Relaxed structures from a DFT study of a free-standing (0001) film of 4 cation layers cut from wurtzite (P63mc) AlN; 2×2 cell, with 1 × (N³⁻ added on the positive face and N³⁻ taken off on the negative face) per 33 Å² cell

They can include metastable forms, forms that only their symmetry keeps from distorting, and reference structures, such as a clean host or a free molecule. Many lattices were held, and may come from another functional. Learned potentials proposed many of the starting structures, and made any amorphous part.

A film (16 Al and 16 N atoms), relaxed in r2SCAN+rVV10:
32
Lattice="6.2034 0 0 3.1017 5.3723 0 0 0 23.2" pbc="T T F"
N 4.627 0.939 7.017
N 6.153 3.582 7.017
N 1.488 0.932 7.056
Al 3.063 1.593 7.548
Al 6.156 1.818 7.477
Al 4.805 4.61 7.548
Al 7.514 4.616 7.504
N 3.073 1.837 9.421
N 4.599 4.48 9.421
N 7.748 4.481 9.365
N 6.162 1.815 9.454
Al 1.494 0.929 9.957
Al 4.642 0.904 9.97
Al 3.051 3.611 10.014
Al 6.191 3.587 9.97
N 1.527 0.91 11.866
N 4.616 0.871 11.874
N 3.041 3.617 11.896
N 6.207 3.626 11.874
Al 3.097 1.818 12.402
Al 6.148 1.823 12.378
Al 4.627 4.468 12.402
Al 7.721 4.496 12.66
N 6.187 1.801 14.247
N 3.05 1.797 14.265
N 4.622 4.519 14.265
Al 1.515 0.917 14.422
N 7.725 4.494 14.745
Al 4.623 1.127 15.108
Al 3.259 3.491 15.112
Al 5.988 3.492 15.108
N 4.627 2.701 16.183
